Relaxed structures from a DFT study of the gas-phase ligand exchange NbF5 + SiH(CH3)3 → NbHF4 + SiF(CH3)3

They can include metastable forms and fragments. Learned potentials proposed many of the starting structures.

The products' complex (3 C, 5 F, 10 H, 1 Nb and 1 Si atoms, singlet), relaxed in ωB97X-D3(BJ):
20
pbc="F F F"
Nb -1.459 2.297 0.817
F -2.759 3.569 1.071
F -0.95 2.24 2.612
F -2.13 0.54 0.825
F -1.504 2.414 -1.052
F 0.334 0.843 0.451
C 0.085 -1.88 1.129
H 0.686 -1.713 2.036
H -0.978 -1.781 1.392
H 0.265 -2.912 0.788
Si 0.549 -0.681 -0.202
H 0.059 3.116 0.624
C 2.357 -0.725 -0.611
H 2.972 -0.576 0.29
H 2.618 0.057 -1.341
H 2.626 -1.701 -1.048
C -0.527 -0.761 -1.705
H -0.312 0.077 -2.387
H -0.34 -1.702 -2.249
H -1.592 -0.721 -1.437

The reactants' complex (3 C, 5 F, 10 H, 1 Nb and 1 Si atoms, singlet), relaxed in ωB97X-D3(BJ):
20
pbc="F F F"
Nb 0.9 2.381 -0.544
F 0.088 2.679 1.111
F 2.091 1.233 0.341
F 1.95 3.876 -0.703
F 1.323 1.473 -2.119
F -0.664 2.975 -1.363
C -2.076 -1.256 -0.338
H -2.224 -2.296 -0.005
H -2.233 -1.223 -1.427
H -2.846 -0.633 0.141
Si -0.364 -0.68 0.114
H -0.362 0.746 -0.418
C -0.105 -0.576 1.949
H -0.851 0.085 2.415
H -0.204 -1.578 2.397
H 0.896 -0.187 2.185
C 0.964 -1.605 -0.793
H 0.927 -2.673 -0.521
H 1.961 -1.216 -0.541
H 0.827 -1.524 -1.882
